Relaxed point defects in RuBiS (Pc)

Each is one defect in a periodic cell, named by the atoms that it adds and removes. Nearby atoms may have rearranged, and its site needn't be the most stable one. Unless it was free, the lattice is the bulk crystal's, which may come from another functional.

One Bi vacancy (Bi23Ru24S24, charge +1), relaxed in r2SCAN:
71
Lattice="1.3054 0 11.7683 8.858 -6.3378 -5.9493 8.858 6.3378 -5.9493" pbc="T T T"
Ru 15.713 1.333 -10.222
S 14.531 -0.733 -9.664
Ru 14.436 -1.333 -7.284
S 16.644 -0.692 -6.996
S 13.295 0.743 -6.721
Bi 10.765 2.388 -5.208
Bi 13.69 -2.465 -5.012
Bi 7.46 -2.415 -4.903
Bi 7.422 3.917 -4.935
Ru 16.174 -1.351 -4.838
Ru 9.858 -1.228 -4.817
Ru 9.858 5.09 -4.803
Ru 6.831 1.347 -4.305
Ru 13.163 1.35 -4.324
S 15.369 0.686 -4.066
S 9.019 0.683 -4.028
S 8.928 -5.773 -3.922
S 12.019 -0.716 -3.755
S 5.69 -0.738 -3.731
Bi 9.553 -2.384 -2.296
Bi 9.528 3.949 -2.244
Bi 12.444 -3.918 -2.112
Bi 6.202 2.436 -1.97
Bi 12.529 2.424 -1.984
Ru 8.661 -5.007 -1.855
Bi 6.217 -3.915 -1.93
Ru 8.631 1.332 -1.863
Ru 14.958 1.34 -1.885
Ru 11.917 -1.347 -1.365
Ru 5.587 -1.351 -1.332
S 7.805 -0.712 -1.083
S 14.126 -0.694 -1.11
S 17.131 0.746 -0.859
S 4.489 0.718 -0.793
S 10.781 0.73 -0.811
Bi 14.602 2.402 0.649
Bi 8.285 -3.951 0.744
Bi 8.235 2.388 0.7
Bi 4.932 -2.438 1
Bi 11.275 -2.44 0.975
Bi 11.261 3.92 0.962
Ru 7.351 -1.34 1.102
Ru 13.69 -1.336 1.086
Ru 4.292 1.297 1.503
Ru 10.649 1.357 1.572
Ru 10.664 -4.987 1.654
S 12.86 0.705 1.828
S 6.464 0.688 1.86
S 9.52 -0.738 2.135
S 9.5 5.609 2.144
S 3.186 -0.737 2.173
Bi 6.966 3.945 3.635
Bi 13.374 3.925 3.596
Bi 7.033 -2.405 3.65
Bi 13.351 -2.411 3.659
Bi 9.992 2.437 3.899
Ru 6.056 1.338 4.039
Ru 12.431 1.362 4.002
Bi 10.145 -3.907 4.081
Ru 9.392 -1.332 4.541
Ru 9.389 5.002 4.525
Ru 3.054 -1.349 4.58
S 5.266 -0.699 4.82
S 11.592 -0.641 4.763
S 8.237 0.741 5.067
S 1.944 0.734 5.172
Bi 5.713 2.399 6.585
Ru 4.836 -1.327 7.024
S 4.014 0.696 7.851
Ru 3.7 1.289 10.039
S 2.771 -0.732 10.701

One Bi vacancy (Bi23Ru24S24, charge -1), loosely relaxed in r2SCAN:
71
Lattice="1.3054 0 11.7683 8.858 -6.3378 -5.9493 8.858 6.3378 -5.9493" pbc="T T T"
Ru 15.681 1.32 -10.198
S 14.552 -0.721 -9.664
Ru 14.421 -1.34 -7.278
S 16.638 -0.695 -7.02
S 13.286 0.737 -6.716
Bi 10.766 2.404 -5.205
Bi 13.695 -2.472 -5.006
Bi 7.467 -2.434 -4.884
Bi 7.449 3.924 -4.903
Ru 16.166 -1.354 -4.835
Ru 9.86 -1.235 -4.821
Ru 9.862 5.03 -4.8
Ru 13.158 1.346 -4.322
Ru 6.835 1.356 -4.301
S 9.101 -5.5 -4.086
S 15.373 0.69 -4.068
S 9.027 0.685 -4.026
S 12.014 -0.723 -3.754
S 5.7 -0.741 -3.729
Bi 9.538 -2.425 -2.316
Bi 9.512 3.96 -2.265
Bi 12.438 -3.93 -2.112
Bi 6.202 2.435 -1.968
Bi 12.527 2.423 -1.98
Bi 6.193 -3.922 -1.931
Ru 8.625 1.331 -1.855
Ru 14.952 1.336 -1.882
Ru 8.603 -5.011 -1.836
Ru 11.906 -1.357 -1.367
Ru 5.583 -1.358 -1.321
S 7.81 -0.728 -1.086
S 14.117 -0.698 -1.113
S 4.489 0.716 -0.788
S 10.773 0.725 -0.809
S 17.122 0.736 -0.84
Bi 8.288 -3.956 0.713
Bi 8.235 2.394 0.694
Bi 14.61 2.395 0.661
Bi 4.93 -2.44 1.011
Bi 11.273 -2.445 0.975
Bi 11.256 3.919 0.959
Ru 7.353 -1.353 1.112
Ru 13.687 -1.338 1.083
Ru 4.301 1.302 1.501
Ru 10.64 1.356 1.575
Ru 10.664 -4.982 1.656
S 12.854 0.705 1.824
S 6.472 0.688 1.853
S 9.519 -0.746 2.143
S 3.167 -0.745 2.169
S 9.503 5.616 2.151
Bi 13.354 -2.415 3.649
Bi 6.974 3.946 3.636
Bi 13.357 3.94 3.604
Bi 7.042 -2.418 3.651
Bi 9.994 2.437 3.906
Ru 6.057 1.341 4.041
Ru 12.427 1.36 4.003
Bi 10.155 -3.92 4.104
Ru 9.384 4.995 4.529
Ru 3.053 -1.356 4.581
Ru 9.395 -1.343 4.554
S 5.267 -0.707 4.816
S 11.594 -0.645 4.763
S 8.237 0.738 5.074
S 1.922 0.731 5.164
Bi 5.723 2.399 6.586
Ru 4.826 -1.338 7.02
S 4.021 0.692 7.844
Ru 3.705 1.297 10.028
S 2.767 -0.71 10.746

One Bi vacancy (Bi23Ru24S24, charge -3), loosely relaxed in r2SCAN:
71
Lattice="1.3054 0 11.7683 8.858 -6.3378 -5.9493 8.858 6.3378 -5.9493" pbc="T T T"
Ru 15.674 1.326 -10.198
S 14.549 -0.731 -9.669
Ru 14.434 -1.345 -7.284
S 16.63 -0.692 -7.02
S 13.287 0.734 -6.72
Bi 10.764 2.405 -5.207
Bi 13.655 -2.479 -5.015
Bi 7.474 -2.437 -4.89
Bi 7.44 3.918 -4.911
Ru 16.152 -1.357 -4.836
Ru 9.863 -1.234 -4.812
Ru 9.853 5.012 -4.804
Ru 6.838 1.354 -4.294
Ru 13.154 1.37 -4.318
S 9.1 -5.513 -4.073
S 15.363 0.688 -4.069
S 9.026 0.684 -4.013
S 5.694 -0.741 -3.725
S 12.016 -0.698 -3.74
Bi 9.552 -2.43 -2.315
Bi 9.51 3.961 -2.265
Bi 12.457 -3.928 -2.133
Bi 6.177 2.416 -1.955
Bi 12.532 2.432 -1.98
Bi 6.186 -3.907 -1.93
Ru 14.947 1.334 -1.88
Ru 8.583 -5.013 -1.83
Ru 8.623 1.332 -1.842
Ru 11.902 -1.348 -1.357
Ru 5.564 -1.346 -1.311
S 7.801 -0.729 -1.08
S 14.119 -0.702 -1.114
S 10.775 0.73 -0.807
S 17.12 0.736 -0.843
S 4.417 0.745 -0.747
Bi 8.276 -3.955 0.714
Bi 8.237 2.393 0.707
Bi 14.611 2.393 0.662
Bi 11.267 -2.456 0.967
Bi 4.929 -2.425 1.018
Bi 11.252 3.925 0.957
Ru 7.36 -1.353 1.124
Ru 13.679 -1.342 1.079
Ru 4.375 1.281 1.544
Ru 10.637 -4.975 1.606
Ru 10.652 1.364 1.577
S 12.859 0.697 1.824
S 6.504 0.69 1.881
S 9.527 -0.744 2.147
S 9.501 5.627 2.147
S 3.158 -0.722 2.167
Bi 13.358 -2.44 3.639
Bi 6.976 3.942 3.628
Bi 13.345 3.951 3.601
Bi 7.061 -2.428 3.655
Bi 9.999 2.444 3.903
Ru 12.433 1.363 4.001
Bi 10.201 -3.941 4.145
Ru 6.097 1.349 4.081
Ru 9.382 4.992 4.524
Ru 3.052 -1.363 4.58
Ru 9.408 -1.338 4.55
S 5.279 -0.704 4.807
S 11.596 -0.644 4.774
S 1.92 0.731 5.147
S 8.257 0.74 5.082
Bi 5.72 2.387 6.583
Ru 4.829 -1.351 6.999
S 4.004 0.68 7.786
Ru 3.716 1.271 9.921
S 2.762 -0.683 10.75

One Bi vacancy (Bi23Ru24S24, charge -5), relaxed in r2SCAN:
71
Lattice="1.3054 0 11.7683 8.858 -6.3378 -5.9493 8.858 6.3378 -5.9493" pbc="T T T"
Ru 15.687 1.357 -10.24
S 14.55 -0.725 -9.683
Bi 12.079 -2.379 -8.105
Ru 14.434 -1.299 -7.385
S 16.618 -0.696 -7.032
S 13.297 0.662 -6.704
Bi 10.978 -3.821 -5.198
Bi 10.776 2.388 -5.194
Bi 7.463 -2.431 -4.885
Bi 7.411 3.922 -4.938
Ru 9.85 -1.3 -4.772
Ru 16.296 -1.303 -4.843
Ru 9.852 4.973 -4.793
Ru 13.173 1.322 -4.316
Ru 6.817 1.371 -4.25
S 9.075 -5.605 -4.053
S 15.368 0.641 -4.072
S 9.022 0.707 -4.009
S 12.044 -0.828 -3.775
S 5.698 -0.721 -3.703
Bi 9.522 -2.383 -2.254
Bi 9.505 3.968 -2.262
Bi 12.567 -3.83 -2.127
Bi 12.508 2.418 -2.011
Ru 8.613 -4.986 -1.852
Bi 6.178 -3.924 -1.933
Ru 14.944 1.346 -1.886
Bi 6.182 2.502 -1.864
Ru 8.609 1.361 -1.818
Ru 11.875 -1.33 -1.352
Ru 5.575 -1.354 -1.321
S 7.784 -0.685 -1.069
S 14.113 -0.701 -1.121
S 17.104 0.727 -0.866
S 10.771 0.734 -0.803
S 4.442 0.749 -0.74
Bi 8.25 -3.96 0.709
Bi 8.242 2.446 0.707
Bi 14.601 2.392 0.657
Bi 4.912 -2.451 1.005
Bi 11.273 -2.448 0.964
Bi 11.252 3.918 0.964
Ru 7.349 -1.357 1.115
Ru 13.679 -1.351 1.076
Ru 10.648 -4.988 1.597
Ru 4.344 1.221 1.641
Ru 10.664 1.353 1.584
S 12.86 0.691 1.844
S 6.52 0.684 1.875
S 9.521 -0.744 2.146
S 9.514 5.619 2.141
S 3.159 -0.713 2.189
Bi 6.913 3.948 3.5
Bi 7.001 -2.4 3.648
Bi 13.343 3.948 3.62
Bi 9.988 2.438 3.899
Bi 10.041 -3.906 3.962
Ru 12.427 1.354 4.026
Ru 6.084 1.347 4.061
Ru 9.371 -1.354 4.539
Ru 9.376 4.98 4.496
Ru 3.04 -1.382 4.587
S 5.265 -0.7 4.831
S 11.595 -0.685 4.792
S 8.249 0.745 5.113
S 1.937 0.751 5.124
Bi 5.737 2.399 6.595
Ru 4.831 -1.355 7.042
S 4.005 0.689 7.795
Ru 3.585 1.349 9.976
S 2.733 -0.695 10.734

One Bi vacancy (Bi23Ru24S24, charge -2, atomic moments summing to 0.9 μB), loosely relaxed in r2SCAN:
71
Lattice="1.3054 0 11.7683 8.858 -6.3378 -5.9493 8.858 6.3378 -5.9493" pbc="T T T"
Ru 15.679 1.33 -10.202
S 14.554 -0.72 -9.664
Ru 14.429 -1.346 -7.279
S 16.635 -0.694 -7.017
S 13.285 0.731 -6.716
Bi 10.765 2.403 -5.207
Bi 13.678 -2.469 -5.009
Bi 7.469 -2.431 -4.891
Bi 7.443 3.921 -4.905
Ru 16.16 -1.358 -4.834
Ru 9.858 -1.235 -4.817
Ru 9.857 5.021 -4.8
Ru 6.836 1.356 -4.298
Ru 13.156 1.355 -4.319
S 9.102 -5.504 -4.08
S 15.368 0.687 -4.069
S 9.026 0.684 -4.02
S 5.695 -0.74 -3.728
S 12.012 -0.714 -3.749
Bi 9.54 -2.425 -2.313
Bi 9.512 3.958 -2.263
Bi 12.454 -3.927 -2.119
Bi 6.189 2.425 -1.963
Bi 12.533 2.432 -1.979
Bi 6.188 -3.92 -1.93
Ru 14.951 1.334 -1.882
Ru 8.592 -5.015 -1.833
Ru 8.62 1.332 -1.849
Ru 11.902 -1.351 -1.362
Ru 5.574 -1.357 -1.319
S 7.804 -0.728 -1.084
S 14.117 -0.7 -1.114
S 4.455 0.727 -0.773
S 10.774 0.733 -0.811
S 17.121 0.733 -0.842
Bi 8.283 -3.957 0.715
Bi 8.236 2.392 0.701
Bi 14.609 2.395 0.659
Bi 11.274 -2.453 0.973
Bi 4.932 -2.435 1.016
Bi 11.253 3.924 0.956
Ru 7.358 -1.352 1.117
Ru 13.688 -1.339 1.082
Ru 4.332 1.293 1.521
Ru 10.651 -4.98 1.632
Ru 10.648 1.363 1.575
S 12.857 0.701 1.824
S 6.487 0.689 1.869
S 9.525 -0.742 2.142
S 3.159 -0.739 2.169
S 9.503 5.622 2.15
Bi 13.356 -2.425 3.645
Bi 6.976 3.944 3.635
Bi 13.347 3.945 3.601
Bi 7.049 -2.421 3.65
Bi 9.998 2.438 3.906
Ru 12.431 1.36 4.002
Bi 10.181 -3.931 4.132
Ru 6.079 1.346 4.065
Ru 9.401 -1.342 4.546
Ru 9.385 4.989 4.527
Ru 3.05 -1.356 4.579
S 5.273 -0.705 4.812
S 11.592 -0.645 4.765
S 8.247 0.736 5.078
S 1.924 0.736 5.157
Bi 5.72 2.39 6.586
Ru 4.826 -1.344 7.009
S 4.013 0.686 7.815
Ru 3.708 1.286 9.972
S 2.764 -0.694 10.751

One Bi vacancy (Bi23Ru24S24, charge -4, atomic moments summing to 0.8 μB), loosely relaxed in r2SCAN:
71
Lattice="1.3054 0 11.7683 8.858 -6.3378 -5.9493 8.858 6.3378 -5.9493" pbc="T T T"
Ru 15.687 1.356 -10.235
S 14.56 -0.728 -9.676
Bi 12.062 -2.377 -8.101
Ru 14.414 -1.303 -7.375
S 16.61 -0.701 -7.022
S 13.286 0.675 -6.72
Bi 10.953 -3.838 -5.192
Bi 10.772 2.39 -5.196
Bi 7.462 -2.431 -4.881
Bi 7.423 3.919 -4.93
Ru 9.855 -1.304 -4.775
Ru 16.296 -1.311 -4.828
Ru 9.863 4.988 -4.789
Ru 13.165 1.31 -4.319
Ru 6.815 1.371 -4.256
S 15.369 0.644 -4.07
S 9.075 -5.601 -4.045
S 9.025 0.703 -4.01
S 12.057 -0.842 -3.781
S 5.7 -0.726 -3.708
Bi 9.521 -2.383 -2.251
Bi 9.503 3.971 -2.258
Bi 12.563 -3.838 -2.112
Bi 12.513 2.415 -2.009
Bi 6.18 -3.921 -1.933
Ru 14.947 1.341 -1.886
Bi 6.176 2.491 -1.87
Ru 8.61 -4.988 -1.847
Ru 8.605 1.357 -1.822
Ru 11.88 -1.333 -1.353
Ru 5.576 -1.356 -1.32
S 7.785 -0.688 -1.07
S 14.112 -0.698 -1.118
S 17.11 0.723 -0.863
S 4.439 0.744 -0.754
S 10.771 0.728 -0.81
Bi 8.252 -3.962 0.71
Bi 8.232 2.435 0.699
Bi 14.602 2.391 0.655
Bi 4.92 -2.45 1.008
Bi 11.277 -2.438 0.965
Bi 11.259 3.923 0.964
Ru 7.357 -1.362 1.117
Ru 13.688 -1.343 1.082
Ru 10.656 -4.981 1.594
Ru 4.354 1.247 1.628
Ru 10.655 1.359 1.573
S 12.857 0.695 1.841
S 6.534 0.672 1.881
S 9.525 -0.74 2.149
S 9.512 5.625 2.134
S 3.17 -0.711 2.183
Bi 6.911 3.95 3.516
Bi 7.003 -2.403 3.65
Bi 13.343 3.952 3.617
Bi 10.027 -3.905 3.949
Bi 9.984 2.435 3.894
Ru 12.422 1.357 4.022
Ru 6.089 1.349 4.062
Ru 9.368 -1.353 4.549
Ru 9.37 4.978 4.502
Ru 3.048 -1.373 4.583
S 5.267 -0.701 4.824
S 11.591 -0.68 4.794
S 8.248 0.745 5.109
S 1.935 0.753 5.124
Bi 5.737 2.406 6.595
Ru 4.839 -1.351 7.029
S 4.01 0.691 7.795
Ru 3.576 1.354 9.978
S 2.727 -0.692 10.732

One Ru vacancy (Bi24Ru23S24, charge -2), loosely relaxed in r2SCAN:
71
Lattice="1.3054 0 11.7683 8.858 -6.3378 -5.9493 8.858 6.3378 -5.9493" pbc="T T T"
Ru 15.692 1.351 -10.23
S 14.563 -0.73 -9.674
Ru 14.447 -1.352 -7.295
S 16.647 -0.693 -7.031
S 13.306 0.741 -6.746
Bi 10.793 -3.943 -5.204
Bi 10.786 2.401 -5.204
Bi 13.783 -2.412 -4.956
Bi 7.447 3.911 -4.9
Bi 7.5 -2.435 -4.848
Ru 9.935 -1.335 -4.753
Ru 16.215 -1.338 -4.836
Ru 9.873 5.001 -4.787
Ru 13.176 1.35 -4.354
Ru 6.832 1.352 -4.276
S 15.394 0.699 -4.076
S 9.047 -5.639 -4.022
S 9.061 0.713 -4.001
S 12.105 -0.718 -3.898
S 5.701 -0.741 -3.72
Bi 9.512 3.948 -2.251
Bi 9.595 -2.378 -2.131
Bi 12.477 -3.934 -1.978
Bi 12.489 2.329 -1.966
Bi 6.162 2.439 -1.958
Ru 8.604 -4.985 -1.851
Bi 6.197 -3.891 -1.946
Ru 14.964 1.322 -1.881
Ru 8.576 1.373 -1.824
Ru 5.544 -1.343 -1.309
S 7.762 -0.696 -1.075
S 14.103 -0.734 -1.129
S 17.13 0.751 -0.86
S 4.422 0.733 -0.777
S 10.647 0.806 -0.752
Bi 8.289 -3.927 0.703
Bi 11.29 -2.376 0.713
Bi 8.245 2.408 0.719
Bi 14.607 2.383 0.652
Bi 4.938 -2.43 1.028
Bi 11.262 3.907 0.973
Ru 7.347 -1.335 1.126
Ru 13.726 -1.35 1.113
Ru 10.684 -4.956 1.557
Ru 4.323 1.355 1.646
Ru 10.634 1.374 1.606
S 12.854 0.687 1.836
S 6.526 0.691 1.888
S 9.539 -0.765 2.15
S 3.189 -0.74 2.195
S 9.524 5.616 2.153
Bi 13.328 -2.385 3.582
Bi 13.336 3.945 3.605
Bi 7.011 -2.4 3.663
Bi 6.968 3.981 3.675
Bi 10.032 -3.872 3.876
Bi 9.992 2.436 3.93
Ru 12.415 1.347 4.027
Ru 6.063 1.336 4.058
Ru 9.399 4.991 4.545
Ru 3.053 -1.412 4.584
Ru 9.392 -1.347 4.575
S 5.259 -0.71 4.82
S 11.614 -0.695 4.813
S 1.925 0.68 5.124
S 8.255 0.726 5.115
Bi 5.745 2.401 6.596
Ru 4.834 -1.352 7.014
S 4.016 0.699 7.776
Ru 3.581 1.353 9.962
S 2.753 -0.691 10.729

One Ru vacancy (Bi24Ru23S24, charge -1, atomic moments summing to 0.9 μB), loosely relaxed in r2SCAN:
71
Lattice="1.3054 0 11.7683 8.858 -6.3378 -5.9493 8.858 6.3378 -5.9493" pbc="T T T"
Ru 15.694 1.346 -10.233
S 14.563 -0.731 -9.667
Ru 14.444 -1.343 -7.291
S 16.643 -0.693 -7.028
S 13.306 0.749 -6.746
Bi 10.792 -3.943 -5.207
Bi 10.785 2.407 -5.208
Bi 13.784 -2.414 -4.956
Bi 7.483 -2.434 -4.865
Bi 7.444 3.914 -4.905
Ru 9.933 -1.329 -4.758
Ru 16.214 -1.334 -4.835
Ru 9.873 5.005 -4.79
Ru 13.17 1.348 -4.358
Ru 6.835 1.351 -4.278
S 15.389 0.701 -4.075
S 9.049 -5.637 -4.022
S 9.061 0.719 -4.002
S 12.102 -0.717 -3.913
S 5.704 -0.737 -3.718
Bi 9.51 3.954 -2.257
Bi 9.578 -2.391 -2.177
Bi 12.453 -3.959 -1.984
Bi 12.489 2.334 -1.969
Bi 6.165 2.442 -1.957
Bi 6.202 -3.894 -1.949
Ru 14.956 1.315 -1.878
Ru 8.623 -4.987 -1.846
Ru 8.584 1.373 -1.821
Ru 5.564 -1.344 -1.312
S 7.775 -0.685 -1.063
S 14.123 -0.73 -1.103
S 17.13 0.743 -0.86
S 4.426 0.732 -0.776
S 10.643 0.795 -0.75
Bi 8.284 -3.924 0.708
Bi 8.244 2.409 0.722
Bi 14.606 2.385 0.655
Bi 11.302 -2.379 0.751
Bi 4.94 -2.43 1.025
Bi 11.268 3.907 0.977
Ru 7.351 -1.332 1.128
Ru 13.728 -1.345 1.114
Ru 10.68 -4.959 1.557
Ru 4.32 1.355 1.64
Ru 10.638 1.365 1.595
S 12.859 0.69 1.838
S 6.523 0.694 1.89
S 9.536 -0.762 2.15
S 3.187 -0.742 2.191
S 9.521 5.612 2.153
Bi 13.33 -2.388 3.59
Bi 13.346 3.949 3.609
Bi 7.009 -2.401 3.666
Bi 6.972 3.978 3.673
Bi 10.028 -3.881 3.881
Bi 9.991 2.428 3.925
Ru 12.421 1.348 4.026
Ru 6.057 1.346 4.059
Ru 9.401 4.985 4.539
Ru 3.057 -1.395 4.585
Ru 9.394 -1.349 4.57
S 5.264 -0.705 4.824
S 11.612 -0.692 4.809
S 1.901 0.666 5.141
S 8.251 0.722 5.11
Bi 5.744 2.402 6.599
Ru 4.836 -1.347 7.017
S 4.015 0.699 7.776
Ru 3.582 1.349 9.961
S 2.754 -0.691 10.728

One S vacancy (Bi24Ru24S23, charge -2, atomic moments summing to 1.8 μB), loosely relaxed in r2SCAN:
71
Lattice="1.3054 0 11.7683 8.858 -6.3378 -5.9493 8.858 6.3378 -5.9493" pbc="T T T"
Ru 15.647 1.363 -10.249
S 14.555 -0.73 -9.659
Ru 14.42 -1.345 -7.242
S 16.64 -0.646 -7.013
S 13.278 0.74 -6.715
Bi 10.804 -3.94 -5.172
Bi 10.774 2.409 -5.207
Bi 13.786 -2.455 -4.886
Bi 7.455 -2.416 -4.89
Bi 7.451 3.92 -4.903
Ru 9.878 -1.335 -4.78
Ru 16.199 -1.336 -4.822
Ru 9.872 5.003 -4.795
Ru 6.829 1.373 -4.283
Ru 13.175 1.362 -4.334
S 15.386 0.704 -4.081
S 9.031 -5.623 -4.004
S 9.043 0.705 -4.02
S 5.699 -0.716 -3.726
S 12.047 -0.735 -3.744
Bi 9.587 -2.411 -2.242
Bi 9.548 4.007 -2.23
Bi 6.158 -3.894 -1.965
Bi 12.521 2.426 -1.994
Ru 14.959 1.353 -1.898
Bi 6.194 2.445 -1.946
Ru 8.527 -4.943 -1.841
Ru 8.63 1.354 -1.835
Ru 11.908 -1.286 -1.357
Ru 5.571 -1.328 -1.333
S 7.797 -0.696 -1.094
S 14.126 -0.679 -1.122
S 17.11 0.749 -0.85
S 4.456 0.749 -0.767
S 10.775 0.693 -0.812
Bi 14.593 2.408 0.639
Bi 8.297 -3.938 0.682
Bi 8.27 2.414 0.696
Bi 11.289 -2.459 0.922
Bi 11.272 3.968 0.898
Bi 4.964 -2.442 0.981
Ru 7.37 -1.33 1.109
Ru 13.697 -1.334 1.074
Ru 10.66 1.37 1.563
Ru 10.601 -4.943 1.677
Ru 4.318 1.339 1.652
S 12.863 0.705 1.833
S 6.531 0.71 1.882
S 9.546 -0.727 2.146
S 9.516 5.645 2.138
S 3.21 -0.767 2.151
Bi 7.055 -2.399 3.631
Bi 13.356 -2.386 3.609
Bi 13.338 3.971 3.592
Bi 6.972 3.931 3.656
Bi 10.006 2.457 3.893
Bi 10.029 -3.885 3.956
Ru 12.426 1.358 4.012
Ru 6.081 1.342 4.062
Bi 3.314 1.733 4.17
Ru 3.186 -1.346 4.495
Ru 9.378 5.01 4.529
Ru 9.408 -1.325 4.558
S 5.357 -0.723 4.812
S 11.619 -0.683 4.788
S 8.26 0.761 5.086
Bi 5.722 2.409 6.566
Ru 4.847 -1.335 7.004
S 3.972 0.718 7.771
Ru 3.593 1.362 10.008
S 2.745 -0.679 10.734

One S vacancy (Bi24Ru24S23, charge -4), loosely relaxed in r2SCAN:
71
Lattice="1.3054 0 11.7683 8.858 -6.3378 -5.9493 8.858 6.3378 -5.9493" pbc="T T T"
Ru 15.64 1.371 -10.259
S 14.556 -0.718 -9.658
Ru 14.422 -1.342 -7.247
S 16.644 -0.618 -7.002
S 13.26 0.734 -6.704
Bi 10.816 -3.944 -5.176
Bi 10.776 2.406 -5.202
Bi 13.788 -2.456 -4.893
Bi 7.449 -2.411 -4.896
Bi 7.453 3.932 -4.909
Ru 9.874 -1.343 -4.782
Ru 16.197 -1.338 -4.811
Ru 9.879 4.997 -4.8
Ru 6.835 1.389 -4.284
Ru 13.17 1.36 -4.324
S 15.39 0.71 -4.077
S 9.049 -5.619 -3.991
S 9.041 0.698 -4.021
S 5.7 -0.708 -3.728
S 12.039 -0.743 -3.738
Bi 9.582 -2.445 -2.248
Bi 9.547 4.008 -2.228
Bi 6.13 -3.893 -1.967
Bi 12.513 2.431 -1.99
Ru 8.459 -4.926 -1.867
Ru 14.949 1.353 -1.895
Bi 6.197 2.451 -1.947
Ru 8.635 1.355 -1.833
Ru 11.889 -1.29 -1.356
Ru 5.571 -1.317 -1.335
S 7.798 -0.705 -1.097
S 14.112 -0.681 -1.121
S 10.778 0.694 -0.814
S 17.094 0.74 -0.838
S 4.458 0.759 -0.767
Bi 14.592 2.407 0.64
Bi 8.337 -3.957 0.653
Bi 8.279 2.414 0.699
Bi 11.297 -2.488 0.923
Bi 11.271 3.973 0.901
Bi 4.974 -2.452 0.972
Ru 7.375 -1.344 1.107
Ru 13.702 -1.34 1.082
Ru 4.328 1.345 1.647
Ru 10.672 1.377 1.562
Ru 10.593 -4.917 1.743
S 12.868 0.701 1.836
S 6.539 0.706 1.878
S 3.225 -0.766 2.145
S 9.551 -0.74 2.146
S 9.519 5.684 2.13
Bi 7.063 -2.404 3.627
Bi 13.366 -2.392 3.606
Bi 13.34 3.977 3.592
Bi 6.976 3.934 3.655
Bi 10.001 2.455 3.891
Bi 10.022 -3.887 3.985
Ru 12.418 1.361 4.011
Ru 6.099 1.345 4.059
Bi 3.284 1.678 4.183
Ru 3.191 -1.341 4.493
Ru 9.39 5.009 4.518
Ru 9.41 -1.325 4.558
S 5.365 -0.72 4.806
S 11.618 -0.688 4.785
S 8.257 0.759 5.091
Bi 5.723 2.407 6.555
Ru 4.852 -1.336 7
S 3.955 0.73 7.739
Ru 3.605 1.37 10.015
S 2.752 -0.67 10.734

One S vacancy (Bi24Ru24S23, charge -1, atomic moments summing to 0.9 μB), loosely relaxed in r2SCAN:
71
Lattice="1.3054 0 11.7683 8.858 -6.3378 -5.9493 8.858 6.3378 -5.9493" pbc="T T T"
Ru 15.681 1.36 -10.227
S 14.556 -0.725 -9.657
Ru 14.42 -1.343 -7.244
S 16.634 -0.654 -7.015
S 13.278 0.736 -6.712
Bi 10.8 -3.94 -5.185
Bi 10.775 2.406 -5.208
Bi 13.781 -2.45 -4.886
Bi 7.458 -2.41 -4.884
Bi 7.451 3.92 -4.899
Ru 9.883 -1.336 -4.784
Ru 16.198 -1.333 -4.824
Ru 9.874 5.004 -4.795
Ru 6.83 1.37 -4.281
Ru 13.18 1.365 -4.333
S 15.383 0.698 -4.076
S 9.049 -5.628 -4
S 9.045 0.703 -4.019
S 5.698 -0.713 -3.729
S 12.05 -0.731 -3.742
Bi 9.585 -2.405 -2.242
Bi 9.552 4.003 -2.231
Bi 6.162 -3.897 -1.954
Bi 12.529 2.432 -1.99
Ru 14.968 1.351 -1.893
Bi 6.189 2.444 -1.943
Ru 8.545 -4.951 -1.82
Ru 8.626 1.351 -1.839
Ru 11.905 -1.282 -1.351
Ru 5.568 -1.323 -1.34
S 7.795 -0.694 -1.092
S 14.126 -0.68 -1.122
S 4.441 0.742 -0.77
S 10.774 0.704 -0.814
S 17.114 0.734 -0.843
Bi 14.608 2.402 0.646
Bi 8.272 -3.93 0.698
Bi 8.268 2.415 0.695
Bi 11.288 -2.447 0.933
Bi 11.273 3.963 0.894
Bi 4.952 -2.432 0.98
Ru 7.362 -1.326 1.109
Ru 13.697 -1.331 1.07
Ru 10.592 -4.959 1.65
Ru 10.657 1.364 1.563
Ru 4.313 1.341 1.654
S 12.863 0.709 1.829
S 6.527 0.711 1.878
S 9.537 -0.722 2.143
S 9.514 5.634 2.145
S 3.207 -0.764 2.159
Bi 7.046 -2.394 3.633
Bi 13.352 -2.38 3.609
Bi 13.338 3.967 3.587
Bi 6.972 3.93 3.658
Bi 10.01 -3.893 3.946
Bi 10.012 2.451 3.893
Ru 12.434 1.359 4.01
Ru 6.087 1.34 4.056
Bi 3.34 1.771 4.17
Ru 3.184 -1.34 4.499
Ru 9.378 5.003 4.532
Ru 9.408 -1.324 4.554
S 5.355 -0.722 4.81
S 11.62 -0.677 4.787
S 8.265 0.756 5.087
Bi 5.727 2.411 6.567
Ru 4.847 -1.336 7
S 3.977 0.709 7.765
Ru 3.573 1.354 9.969
S 2.744 -0.687 10.729
